Relaxed structures from a DFT study of these cases:
- a 2-atom Au cluster on bare β-Si3N4(0001)
- a single Au adatom on bare β-Si3N4(0001)
- a 3-atom Au cluster on bare β-Si3N4(0001)
- a 4-atom Au cluster on bare β-Si3N4(0001)
- a 5-atom Au cluster on bare β-Si3N4(0001)
- a 6-atom Au cluster on bare β-Si3N4(0001)

They can include metastable forms and reference structures, such as a clean host or a free molecule. Learned potentials proposed many of the starting structures, and made any amorphous part.

A slab (Au6H18N60Si45, net moment 2 μB), relaxed in r2SCAN+rVV10 with the first 60 atoms held:
129
Lattice="13.1581 0 0 -6.5791 11.3953 0 0 0 25.8" pbc="T T F"
H 10.907 0.976 2
H 6.859 1.36 2
H 1.971 1.461 2
H 4.328 4.775 2
H 0.28 5.159 2
H 8.55 5.26 2
H -2.251 8.573 2
H 6.859 8.957 2
H 1.971 9.058 2
H 4.547 1.866 2.36
H -0.658 2.726 2.36
H 9.269 3.005 2.36
H -2.032 5.664 2.36
H 5.922 6.525 2.36
H 2.69 6.803 2.36
H 4.547 9.463 2.36
H -0.657 10.323 2.36
H -3.889 10.601 2.36
N 8.772 0 3.197
Si 10.487 0.212 3.197
Si 7.731 1.379 3.197
Si 1.52 2.207 3.197
N -0.204 2.392 3.197
N 4.609 2.426 3.197
N 8.752 2.779 3.197
N 2.193 3.798 3.197
Si 3.908 4.011 3.197
Si 1.152 5.177 3.197
Si 8.099 6.006 3.197
N -1.97 6.225 3.197
N 6.376 6.19 3.197
N 2.173 6.577 3.197
N -4.386 7.597 3.197
Si -2.672 7.809 3.197
Si 7.731 8.975 3.197
Si 1.52 9.804 3.197
N -0.204 9.989 3.197
N 4.609 10.023 3.197
N -4.406 10.375 3.197
N 4.386 0 4.649
N 10.985 1.02 4.649
N 1.97 1.372 4.649
N 6.782 1.406 4.649
Si 5.059 1.591 4.649
Si -1.152 2.42 4.649
Si 9.251 3.586 4.649
N -2.193 3.798 4.649
N 4.406 4.818 4.649
N 0.203 5.205 4.649
N 8.549 5.171 4.649
Si -1.52 5.39 4.649
Si 5.427 6.218 4.649
Si 2.672 7.384 4.649
N 4.386 7.597 4.649
N -2.173 8.617 4.649
N 1.97 8.969 4.649
N 6.782 9.003 4.649
Si 5.059 9.188 4.649
Si -1.152 10.017 4.649
Si -3.908 11.183 4.649
N 8.78 0.014 6.111
Si 10.502 0.196 6.073
Si 7.737 1.402 6.076
Si 1.486 2.215 6.065
N -0.236 2.365 6.112
N 4.647 2.41 6.116
N 8.73 2.821 6.111
N 2.185 3.794 6.111
Si 3.917 3.983 6.102
Si 1.153 5.19 6.103
Si 8.085 6.011 6.07
N -1.949 6.207 6.121
N 6.365 6.174 6.112
N 2.172 6.595 6.082
N -4.375 7.603 6.13
Si -2.639 7.786 6.105
Si 7.757 8.992 6.059
Si 1.505 9.82 6.085
N -0.22 9.977 6.104
N 4.661 10.024 6.111
N -4.411 10.409 6.121
N 10.918 1.029 7.545
N 6.803 1.296 7.546
N 1.993 1.415 7.533
N 4.341 4.83 7.545
N 8.589 5.224 7.545
Si 2.714 7.434 7.508
N 2.055 9.038 7.511
N 6.823 8.95 7.534
N 4.381 0.002 7.632
Si -1.168 2.412 7.638
Si 9.236 3.587 7.638
N 10.951 3.793 7.604
N 0.214 5.16 7.561
Si -1.516 5.372 7.627
Si 5.399 6.185 7.601
N 4.424 7.608 7.579
N -2.192 8.608 7.568
Si 5.087 9.197 7.624
Si -1.151 10.023 7.591
Si -3.905 11.232 7.602
Si 5.068 1.62 7.665
Si 7.966 1.411 8.781
Si 1.349 2.401 8.759
Si 7.929 6.142 8.788
Si 7.931 8.994 8.783
Si 3.895 11.383 8.804
N 2.153 6.614 8.857
N -0.236 2.375 9.035
N 4.628 2.437 9.039
N 8.733 2.799 9.031
Si 3.953 3.927 9.005
Si 1.19 5.248 9.007
Si -2.573 7.753 9.045
Si 1.544 9.751 9.014
N -0.123 10.036 8.963
N 4.682 10.001 9.044
N 2.191 3.809 9.149
N -1.98 6.191 9.067
N 6.327 6.158 9.056
N -4.444 10.413 9.055
N 8.765 7.571 9.242
N 2.239 11.381 9.265
Au -2.81 9.824 10.307
Au 2.035 7.978 10.509
Au 4.616 5.549 10.605
Au -0.379 5.777 10.649
Au -0.595 8.567 10.562
Au 2.138 5.486 11.541

A slab (Au6H18N60Si45), relaxed in r2SCAN+rVV10 with the first 60 atoms held:
129
Lattice="13.1581 0 0 -6.5791 11.3953 0 0 0 25.8" pbc="T T F"
H 10.907 0.976 2
H 6.859 1.36 2
H 1.971 1.461 2
H 4.328 4.775 2
H 0.28 5.159 2
H 8.55 5.26 2
H -2.251 8.573 2
H 6.859 8.957 2
H 1.971 9.058 2
H 4.547 1.866 2.36
H -0.658 2.726 2.36
H 9.269 3.005 2.36
H -2.032 5.664 2.36
H 5.922 6.525 2.36
H 2.69 6.803 2.36
H 4.547 9.463 2.36
H -0.657 10.323 2.36
H -3.889 10.601 2.36
N 8.772 0 3.197
Si 10.487 0.212 3.197
Si 7.731 1.379 3.197
Si 1.52 2.207 3.197
N -0.204 2.392 3.197
N 4.609 2.426 3.197
N 8.752 2.779 3.197
N 2.193 3.798 3.197
Si 3.908 4.011 3.197
Si 1.152 5.177 3.197
Si 8.099 6.006 3.197
N -1.97 6.225 3.197
N 6.376 6.19 3.197
N 2.173 6.577 3.197
N -4.386 7.597 3.197
Si -2.672 7.809 3.197
Si 7.731 8.975 3.197
Si 1.52 9.804 3.197
N -0.204 9.989 3.197
N 4.609 10.023 3.197
N -4.406 10.375 3.197
N 4.386 0 4.649
N 10.985 1.02 4.649
N 1.97 1.372 4.649
N 6.782 1.406 4.649
Si 5.059 1.591 4.649
Si -1.152 2.42 4.649
Si 9.251 3.586 4.649
N -2.193 3.798 4.649
N 4.406 4.818 4.649
N 0.203 5.205 4.649
N 8.549 5.171 4.649
Si -1.52 5.39 4.649
Si 5.427 6.218 4.649
Si 2.672 7.384 4.649
N 4.386 7.597 4.649
N -2.173 8.617 4.649
N 1.97 8.969 4.649
N 6.782 9.003 4.649
Si 5.059 9.188 4.649
Si -1.152 10.017 4.649
Si -3.908 11.183 4.649
Si 10.497 0.193 6.073
Si 7.744 1.396 6.092
Si 1.497 2.208 6.073
N -0.228 2.35 6.112
N 4.627 2.413 6.105
N 8.755 2.801 6.105
N 2.188 3.803 6.119
Si 3.916 3.991 6.092
Si 1.168 5.208 6.074
Si 8.077 6.009 6.092
N -1.921 6.213 6.117
N 6.355 6.181 6.105
N 2.159 6.626 6.117
N -4.38 7.599 6.119
Si -2.654 7.78 6.074
Si 7.743 8.995 6.073
Si 1.485 9.803 6.074
N -0.238 9.952 6.117
N 4.657 10.023 6.112
N -4.43 10.417 6.112
N 2.191 11.389 6.119
N 10.884 1.054 7.545
N 2.05 1.442 7.546
N 6.806 1.364 7.54
N 4.357 4.819 7.54
N 8.574 5.212 7.54
N 6.803 8.899 7.546
Si 5.071 1.55 7.57
Si -1.154 2.404 7.637
Si 9.28 3.616 7.57
N -2.172 3.801 7.591
N 0.252 5.141 7.555
Si -1.48 5.382 7.641
Si 5.386 6.229 7.57
Si 2.658 7.423 7.641
N 4.373 7.614 7.591
N -2.253 8.607 7.555
N 2.001 9.043 7.555
Si 5.074 9.195 7.637
Si -1.179 9.986 7.641
Si -3.921 11.193 7.637
N -2.201 11.375 7.59
Si 1.379 2.399 8.775
Si 1.404 5.259 8.797
Si -2.727 7.55 8.797
Si -5.191 9.002 8.775
Si 1.322 9.982 8.797
Si 3.812 11.39 8.775
Si 7.708 1.48 9.019
N -0.206 2.395 9.025
N 4.634 2.405 8.993
N 8.758 2.811 8.992
Si 4.006 3.98 9.019
Si 8.023 5.935 9.019
N 6.345 6.179 8.992
N 4.608 10.02 9.025
N -4.402 10.376 9.025
N -1.936 6.179 9.05
N 2.196 6.629 9.05
N -0.26 9.983 9.051
N 8.734 0.031 9.257
N 2.239 3.816 9.257
N 8.764 7.548 9.257
Au 6 2.091 10.526
Au 8.348 4.151 10.526
Au 5.39 5.154 10.526
Au 7.833 2.072 12.266
Au 4.459 3.577 12.267
Au 7.448 5.747 12.266

A slab (Au6H18N60Si45), relaxed in r2SCAN+rVV10 with the first 60 atoms held:
129
Lattice="13.1581 0 0 -6.5791 11.3953 0 0 0 25.8" pbc="T T F"
H 10.907 0.976 2
H 6.859 1.36 2
H 1.971 1.461 2
H 4.328 4.775 2
H 0.28 5.159 2
H 8.55 5.26 2
H -2.251 8.573 2
H 6.859 8.957 2
H 1.971 9.058 2
H 4.547 1.866 2.36
H -0.658 2.726 2.36
H 9.269 3.005 2.36
H -2.032 5.664 2.36
H 5.922 6.525 2.36
H 2.69 6.803 2.36
H 4.547 9.463 2.36
H -0.657 10.323 2.36
H -3.889 10.601 2.36
N 8.772 0 3.197
Si 10.487 0.212 3.197
Si 7.731 1.379 3.197
Si 1.52 2.207 3.197
N -0.204 2.392 3.197
N 4.609 2.426 3.197
N 8.752 2.779 3.197
N 2.193 3.798 3.197
Si 3.908 4.011 3.197
Si 1.152 5.177 3.197
Si 8.099 6.006 3.197
N -1.97 6.225 3.197
N 6.376 6.19 3.197
N 2.173 6.577 3.197
N -4.386 7.597 3.197
Si -2.672 7.809 3.197
Si 7.731 8.975 3.197
Si 1.52 9.804 3.197
N -0.204 9.989 3.197
N 4.609 10.023 3.197
N -4.406 10.375 3.197
N 4.386 0 4.649
N 10.985 1.02 4.649
N 1.97 1.372 4.649
N 6.782 1.406 4.649
Si 5.059 1.591 4.649
Si -1.152 2.42 4.649
Si 9.251 3.586 4.649
N -2.193 3.798 4.649
N 4.406 4.818 4.649
N 0.203 5.205 4.649
N 8.549 5.171 4.649
Si -1.52 5.39 4.649
Si 5.427 6.218 4.649
Si 2.672 7.384 4.649
N 4.386 7.597 4.649
N -2.173 8.617 4.649
N 1.97 8.969 4.649
N 6.782 9.003 4.649
Si 5.059 9.188 4.649
Si -1.152 10.017 4.649
Si -3.908 11.183 4.649
Si 10.498 0.193 6.073
Si 7.745 1.395 6.091
Si 1.497 2.208 6.073
N -0.227 2.35 6.112
N 4.626 2.413 6.105
N 8.755 2.8 6.105
N 2.187 3.803 6.12
Si 3.914 3.99 6.091
Si 1.168 5.208 6.074
Si 8.077 6.01 6.091
N -1.92 6.214 6.118
N 6.355 6.182 6.105
N 2.158 6.626 6.118
N -4.38 7.6 6.119
Si -2.653 7.78 6.074
Si 7.742 8.995 6.073
Si 1.485 9.803 6.074
N -0.238 9.951 6.118
N 4.657 10.023 6.112
N -4.43 10.417 6.112
N 2.192 11.388 6.12
N 10.884 1.055 7.545
N 2.051 1.442 7.545
N 6.806 1.365 7.537
N 4.358 4.819 7.537
N 8.574 5.212 7.537
N 6.802 8.898 7.545
Si 5.071 1.55 7.569
Si -1.153 2.404 7.636
Si 9.28 3.617 7.569
N -2.172 3.801 7.589
N 0.253 5.14 7.556
Si -1.479 5.382 7.641
Si 5.385 6.229 7.569
Si 2.658 7.424 7.641
N 4.373 7.614 7.589
N -2.255 8.607 7.556
N 2.001 9.044 7.556
Si 5.074 9.195 7.636
Si -1.179 9.985 7.641
Si -3.921 11.192 7.636
N -2.201 11.375 7.589
Si 1.38 2.398 8.775
Si 1.407 5.257 8.797
Si -2.73 7.548 8.797
Si -5.193 9 8.775
Si 1.322 9.986 8.797
Si 3.811 11.392 8.775
Si 7.705 1.483 9.016
N -0.204 2.397 9.023
N 4.639 2.405 8.993
N 8.756 2.815 8.993
Si 4.01 3.981 9.016
Si 8.022 5.932 9.015
N -1.938 6.178 9.05
N 6.342 6.175 8.993
N 4.605 10.021 9.023
N -4.402 10.373 9.023
N 2.199 6.627 9.05
N -0.26 9.986 9.05
N 8.733 0.037 9.257
N 2.244 3.814 9.257
N 8.76 7.545 9.257
Au 6 2.085 10.529
Au 8.354 4.154 10.529
Au 5.384 5.157 10.529
Au 7.649 2.284 12.441
Au 4.722 3.63 12.437
Au 7.364 5.497 12.433

A slab (Au6H18N60Si45), relaxed in PBEsol with the first 60 atoms held:
129
Lattice="13.1581 0 0 -6.5791 11.3953 0 0 0 25.8" pbc="T T F"
H 10.907 0.976 2
H 6.859 1.36 2
H 1.971 1.461 2
H 4.328 4.775 2
H 0.28 5.159 2
H 8.55 5.26 2
H -2.251 8.573 2
H 6.859 8.957 2
H 1.971 9.058 2
H 4.547 1.866 2.36
H -0.658 2.726 2.36
H 9.269 3.005 2.36
H -2.032 5.664 2.36
H 5.922 6.525 2.36
H 2.69 6.803 2.36
H 4.547 9.463 2.36
H -0.657 10.323 2.36
H -3.889 10.601 2.36
N 8.772 0 3.197
Si 10.487 0.212 3.197
Si 7.731 1.379 3.197
Si 1.52 2.207 3.197
N -0.204 2.392 3.197
N 4.609 2.426 3.197
N 8.752 2.779 3.197
N 2.193 3.798 3.197
Si 3.908 4.011 3.197
Si 1.152 5.177 3.197
Si 8.099 6.006 3.197
N -1.97 6.225 3.197
N 6.376 6.19 3.197
N 2.173 6.577 3.197
N -4.386 7.597 3.197
Si -2.672 7.809 3.197
Si 7.731 8.975 3.197
Si 1.52 9.804 3.197
N -0.204 9.989 3.197
N 4.609 10.023 3.197
N -4.406 10.375 3.197
N 4.386 0 4.649
N 10.985 1.02 4.649
N 1.97 1.372 4.649
N 6.782 1.406 4.649
Si 5.059 1.591 4.649
Si -1.152 2.42 4.649
Si 9.251 3.586 4.649
N -2.193 3.798 4.649
N 4.406 4.818 4.649
N 0.203 5.205 4.649
N 8.549 5.171 4.649
Si -1.52 5.39 4.649
Si 5.427 6.218 4.649
Si 2.672 7.384 4.649
N 4.386 7.597 4.649
N -2.173 8.617 4.649
N 1.97 8.969 4.649
N 6.782 9.003 4.649
Si 5.059 9.188 4.649
Si -1.152 10.017 4.649
Si -3.908 11.183 4.649
Si 10.499 0.19 6.085
Si 7.74 1.397 6.085
Si 1.472 2.243 6.058
N -0.248 2.374 6.12
N 4.656 2.428 6.117
N 8.743 2.811 6.123
N 2.199 3.819 6.121
Si 3.92 3.992 6.08
Si 1.164 5.208 6.09
Si 8.085 5.996 6.081
N 6.354 6.135 6.123
N -1.948 6.213 6.125
N 2.179 6.611 6.111
N 8.764 7.586 6.112
Si -2.67 7.795 6.099
Si 7.729 8.973 6.117
Si 1.506 9.775 6.131
N -0.213 9.97 6.108
N 4.643 10.007 6.139
N -4.419 10.377 6.067
N 2.191 11.385 6.162
N 4.384 0.016 7.522
N 2.022 1.454 7.459
N 0.212 5.127 7.539
N -2.237 8.654 7.537
Si -3.92 11.237 7.475
N 10.911 1.008 7.569
N 6.784 1.355 7.569
Si 5.058 1.591 7.615
N 4.393 4.755 7.583
N 8.649 5.228 7.557
Si -1.515 5.375 7.623
Si 2.721 7.373 7.616
N 4.433 7.59 7.589
N 1.969 8.967 7.624
N 6.854 8.996 7.62
Si 5.128 9.168 7.646
Si -1.166 10.023 7.583
Si -1.135 2.386 7.679
Si 9.253 3.582 7.66
N -2.183 3.783 7.658
Si 5.445 6.179 7.663
Si 7.973 1.403 8.792
Si 3.736 3.811 8.838
Si 7.944 6.217 8.757
Si 3.835 11.364 8.818
Si 1.405 2.147 8.93
Si 1.239 5.24 8.913
N -4.467 10.561 8.924
N 2.428 6.381 8.965
Si -2.646 7.818 9.009
N -0.282 10.046 9.042
N -0.215 2.261 9.075
N 4.462 2.326 9.109
N 8.775 2.771 9.062
N 6.363 6.155 9.07
N -1.855 6.3 9.065
N -4.364 7.628 9.147
Si 7.817 9.128 9.111
Si 1.365 9.74 9.081
N 4.648 9.97 9.119
N 2.093 3.749 9.32
N 2.177 11.341 9.294
Au 3.15 0.703 9.959
Au -0.141 6.983 10.008
Au -1.873 9.414 10.552
Au 6.235 9.545 10.709
Au 1.894 8.374 10.872
Au -4.37 9.372 11.488

A slab (Au6H18N60Si45), relaxed in rev-vdW-DF2 with the first 60 atoms held:
129
Lattice="13.1581 0 0 -6.5791 11.3953 0 0 0 25.8" pbc="T T F"
H 10.907 0.976 2
H 6.859 1.36 2
H 1.971 1.461 2
H 4.328 4.775 2
H 0.28 5.159 2
H 8.55 5.26 2
H -2.251 8.573 2
H 6.859 8.957 2
H 1.971 9.058 2
H 4.547 1.866 2.36
H -0.658 2.726 2.36
H 9.269 3.005 2.36
H -2.032 5.664 2.36
H 5.922 6.525 2.36
H 2.69 6.803 2.36
H 4.547 9.463 2.36
H -0.657 10.323 2.36
H -3.889 10.601 2.36
N 8.772 0 3.197
Si 10.487 0.212 3.197
Si 7.731 1.379 3.197
Si 1.52 2.207 3.197
N -0.204 2.392 3.197
N 4.609 2.426 3.197
N 8.752 2.779 3.197
N 2.193 3.798 3.197
Si 3.908 4.011 3.197
Si 1.152 5.177 3.197
Si 8.099 6.006 3.197
N -1.97 6.225 3.197
N 6.376 6.19 3.197
N 2.173 6.577 3.197
N -4.386 7.597 3.197
Si -2.672 7.809 3.197
Si 7.731 8.975 3.197
Si 1.52 9.804 3.197
N -0.204 9.989 3.197
N 4.609 10.023 3.197
N -4.406 10.375 3.197
N 4.386 0 4.649
N 10.985 1.02 4.649
N 1.97 1.372 4.649
N 6.782 1.406 4.649
Si 5.059 1.591 4.649
Si -1.152 2.42 4.649
Si 9.251 3.586 4.649
N -2.193 3.798 4.649
N 4.406 4.818 4.649
N 0.203 5.205 4.649
N 8.549 5.171 4.649
Si -1.52 5.39 4.649
Si 5.427 6.218 4.649
Si 2.672 7.384 4.649
N 4.386 7.597 4.649
N -2.173 8.617 4.649
N 1.97 8.969 4.649
N 6.782 9.003 4.649
Si 5.059 9.188 4.649
Si -1.152 10.017 4.649
Si -3.908 11.183 4.649
Si 10.499 0.19 6.09
Si 7.74 1.398 6.091
Si 1.475 2.236 6.069
N -0.247 2.371 6.126
N 4.654 2.424 6.123
N 8.744 2.813 6.128
N 2.197 3.817 6.12
Si 3.921 3.991 6.085
Si 1.162 5.208 6.096
Si 8.084 5.997 6.087
N 6.353 6.138 6.128
N -1.944 6.213 6.132
N 2.177 6.613 6.115
N 8.764 7.589 6.117
Si -2.667 7.797 6.106
Si 7.728 8.978 6.123
Si 1.503 9.773 6.137
N -0.218 9.969 6.115
N 4.644 10.008 6.139
N -4.418 10.382 6.077
N 2.19 11.384 6.163
N 4.382 0.016 7.545
N 2.015 1.448 7.481
Si -3.922 11.231 7.498
N 10.91 1.008 7.577
N 6.789 1.358 7.579
Si 5.063 1.59 7.627
N 4.39 4.755 7.59
N 0.218 5.131 7.554
N 8.641 5.233 7.568
Si -1.51 5.375 7.635
Si 2.717 7.375 7.626
N 4.432 7.59 7.592
N -2.236 8.65 7.554
N 1.964 8.968 7.638
N 6.849 9.002 7.628
Si 5.121 9.172 7.649
Si -1.165 10.021 7.599
Si -1.139 2.385 7.686
Si 9.25 3.59 7.669
N -2.184 3.784 7.663
Si 5.441 6.177 7.671
Si 7.953 1.42 8.83
Si 7.944 6.2 8.793
Si 3.841 11.383 8.848
Si 3.762 3.82 8.869
Si 1.246 5.235 8.933
Si 1.402 2.146 8.954
N 2.427 6.383 8.975
Si -2.65 7.813 9.025
N -4.463 10.546 8.953
N -0.22 2.268 9.09
N 4.491 2.336 9.124
N 8.772 2.785 9.08
N 6.356 6.158 9.086
N -1.867 6.291 9.084
Si 7.8 9.125 9.128
Si 1.368 9.747 9.1
N -0.278 10.046 9.055
N 4.625 9.968 9.117
N -4.372 7.628 9.166
N 2.108 3.745 9.332
N 2.175 11.357 9.308
Au 3.137 0.702 10.036
Au -0.138 6.933 10.091
Au -1.873 9.372 10.628
Au 6.218 9.481 10.768
Au 1.889 8.428 10.954
Au -4.382 9.313 11.593

A slab (Au6H18N60Si45), relaxed in PBEsol with the first 60 atoms held:
129
Lattice="13.1581 0 0 -6.5791 11.3953 0 0 0 25.8" pbc="T T F"
H 10.907 0.976 2
H 6.859 1.36 2
H 1.971 1.461 2
H 4.328 4.775 2
H 0.28 5.159 2
H 8.55 5.26 2
H -2.251 8.573 2
H 6.859 8.957 2
H 1.971 9.058 2
H 4.547 1.866 2.36
H -0.658 2.726 2.36
H 9.269 3.005 2.36
H -2.032 5.664 2.36
H 5.922 6.525 2.36
H 2.69 6.803 2.36
H 4.547 9.463 2.36
H -0.657 10.323 2.36
H -3.889 10.601 2.36
N 8.772 0 3.197
Si 10.487 0.212 3.197
Si 7.731 1.379 3.197
Si 1.52 2.207 3.197
N -0.204 2.392 3.197
N 4.609 2.426 3.197
N 8.752 2.779 3.197
N 2.193 3.798 3.197
Si 3.908 4.011 3.197
Si 1.152 5.177 3.197
Si 8.099 6.006 3.197
N -1.97 6.225 3.197
N 6.376 6.19 3.197
N 2.173 6.577 3.197
N -4.386 7.597 3.197
Si -2.672 7.809 3.197
Si 7.731 8.975 3.197
Si 1.52 9.804 3.197
N -0.204 9.989 3.197
N 4.609 10.023 3.197
N -4.406 10.375 3.197
N 4.386 0 4.649
N 10.985 1.02 4.649
N 1.97 1.372 4.649
N 6.782 1.406 4.649
Si 5.059 1.591 4.649
Si -1.152 2.42 4.649
Si 9.251 3.586 4.649
N -2.193 3.798 4.649
N 4.406 4.818 4.649
N 0.203 5.205 4.649
N 8.549 5.171 4.649
Si -1.52 5.39 4.649
Si 5.427 6.218 4.649
Si 2.672 7.384 4.649
N 4.386 7.597 4.649
N -2.173 8.617 4.649
N 1.97 8.969 4.649
N 6.782 9.003 4.649
Si 5.059 9.188 4.649
Si -1.152 10.017 4.649
Si -3.908 11.183 4.649
Si 10.496 0.198 6.081
Si 7.738 1.393 6.102
Si 1.502 2.206 6.081
N -0.225 2.35 6.116
N 4.627 2.416 6.111
N 8.752 2.799 6.111
N 2.187 3.804 6.131
Si 3.916 3.997 6.102
Si 1.164 5.207 6.082
Si 8.083 6.006 6.102
N -1.92 6.214 6.124
N 6.358 6.18 6.111
N 2.158 6.626 6.124
N -4.378 7.599 6.131
Si -2.652 7.784 6.082
Si 7.738 8.992 6.081
Si 1.488 9.8 6.082
N -0.238 9.951 6.124
N 4.656 10.026 6.116
N -4.432 10.415 6.116
N 2.191 11.388 6.131
N 10.882 1.066 7.553
N 2.061 1.438 7.553
N 6.802 1.36 7.554
Si 5.064 1.555 7.582
Si -1.143 2.409 7.646
Si 9.28 3.608 7.582
N -2.17 3.802 7.6
N 4.355 4.825 7.554
N 0.246 5.137 7.565
N 8.58 5.211 7.554
Si 5.393 6.233 7.582
N 4.372 7.615 7.6
N -2.254 8.614 7.565
N 6.793 8.891 7.553
N 2.008 9.04 7.565
Si 5.064 9.201 7.646
Si -3.922 11.181 7.646
N -2.202 11.374 7.6
Si -1.487 5.388 7.652
Si 2.657 7.414 7.652
Si -1.17 9.989 7.652
Si 10.382 -0.001 8.781
Si 1.387 2.405 8.781
Si 1.408 5.254 8.807
Si -2.733 7.549 8.807
Si -5.191 8.992 8.781
Si 1.325 9.988 8.807
Si 7.69 1.477 9.049
N -0.203 2.401 9.048
N 4.633 2.408 9.016
N 8.756 2.809 9.016
Si 4.013 3.997 9.049
Si 8.034 5.922 9.049
N 6.347 6.179 9.016
N 4.601 10.019 9.048
N -4.399 10.371 9.048
N -1.942 6.171 9.078
N 2.206 6.628 9.078
N -0.264 9.992 9.078
N 8.73 0.037 9.293
N 2.246 3.817 9.293
N 8.761 7.542 9.293
Au 5.981 2.117 10.542
Au 8.334 4.121 10.542
Au 5.422 5.157 10.542
Au 7.789 2.113 12.305
Au 4.515 3.594 12.306
Au 7.434 5.689 12.305

A slab (Au6H18N60Si45), relaxed in rev-vdW-DF2 with the first 60 atoms held:
129
Lattice="13.1581 0 0 -6.5791 11.3953 0 0 0 25.8" pbc="T T F"
H 10.907 0.976 2
H 6.859 1.36 2
H 1.971 1.461 2
H 4.328 4.775 2
H 0.28 5.159 2
H 8.55 5.26 2
H -2.251 8.573 2
H 6.859 8.957 2
H 1.971 9.058 2
H 4.547 1.866 2.36
H -0.658 2.726 2.36
H 9.269 3.005 2.36
H -2.032 5.664 2.36
H 5.922 6.525 2.36
H 2.69 6.803 2.36
H 4.547 9.463 2.36
H -0.657 10.323 2.36
H -3.889 10.601 2.36
N 8.772 0 3.197
Si 10.487 0.212 3.197
Si 7.731 1.379 3.197
Si 1.52 2.207 3.197
N -0.204 2.392 3.197
N 4.609 2.426 3.197
N 8.752 2.779 3.197
N 2.193 3.798 3.197
Si 3.908 4.011 3.197
Si 1.152 5.177 3.197
Si 8.099 6.006 3.197
N -1.97 6.225 3.197
N 6.376 6.19 3.197
N 2.173 6.577 3.197
N -4.386 7.597 3.197
Si -2.672 7.809 3.197
Si 7.731 8.975 3.197
Si 1.52 9.804 3.197
N -0.204 9.989 3.197
N 4.609 10.023 3.197
N -4.406 10.375 3.197
N 4.386 0 4.649
N 10.985 1.02 4.649
N 1.97 1.372 4.649
N 6.782 1.406 4.649
Si 5.059 1.591 4.649
Si -1.152 2.42 4.649
Si 9.251 3.586 4.649
N -2.193 3.798 4.649
N 4.406 4.818 4.649
N 0.203 5.205 4.649
N 8.549 5.171 4.649
Si -1.52 5.39 4.649
Si 5.427 6.218 4.649
Si 2.672 7.384 4.649
N 4.386 7.597 4.649
N -2.173 8.617 4.649
N 1.97 8.969 4.649
N 6.782 9.003 4.649
Si 5.059 9.188 4.649
Si -1.152 10.017 4.649
Si -3.908 11.183 4.649
Si 10.497 0.197 6.087
Si 7.738 1.395 6.107
Si 1.5 2.206 6.087
N -0.228 2.35 6.124
N 4.629 2.414 6.117
N 8.752 2.802 6.117
N 2.187 3.805 6.132
Si 3.917 3.996 6.107
Si 1.164 5.209 6.088
Si 8.081 6.004 6.107
N -1.92 6.212 6.13
N 6.355 6.179 6.117
N 2.16 6.627 6.13
N -4.378 7.598 6.132
Si -2.65 7.783 6.088
Si 7.739 8.993 6.087
Si 1.486 9.799 6.088
N -0.24 9.952 6.13
N 4.658 10.023 6.124
N -4.43 10.417 6.124
N 2.19 11.387 6.132
N 10.883 1.056 7.567
N 2.052 1.442 7.567
N 6.805 1.363 7.566
Si 5.067 1.558 7.594
Si 9.275 3.61 7.594
N -2.172 3.801 7.609
N 4.357 4.821 7.566
N 0.249 5.138 7.577
N 8.576 5.212 7.566
Si 5.394 6.228 7.594
N 4.374 7.614 7.609
N -2.254 8.611 7.577
N 6.801 8.897 7.567
N 2.005 9.042 7.577
N -2.202 11.376 7.609
Si -1.148 2.403 7.657
Si -1.484 5.386 7.662
Si 2.656 7.417 7.662
Si 5.072 9.2 7.657
Si -1.173 9.987 7.662
Si -3.924 11.188 7.657
Si 10.398 0.004 8.819
Si 1.383 2.388 8.819
Si 1.39 5.261 8.842
Si -2.718 7.561 8.842
Si 7.955 9.003 8.819
Si 1.328 9.969 8.842
N 4.633 2.403 9.036
N 8.761 2.811 9.036
N 6.343 6.182 9.036
Si 7.696 1.476 9.062
N -0.212 2.398 9.066
Si 4.009 3.992 9.062
Si 8.031 5.927 9.062
N -1.942 6.168 9.093
N 2.208 6.63 9.093
N -0.267 9.993 9.093
N 4.608 10.013 9.066
N -4.396 10.38 9.067
N 8.733 0.03 9.305
N 2.237 3.817 9.305
N 8.766 7.549 9.305
Au 5.987 2.08 10.587
Au 8.363 4.145 10.587
Au 5.387 5.171 10.587
Au 7.848 2.044 12.34
Au 4.426 3.577 12.341
Au 7.464 5.774 12.34
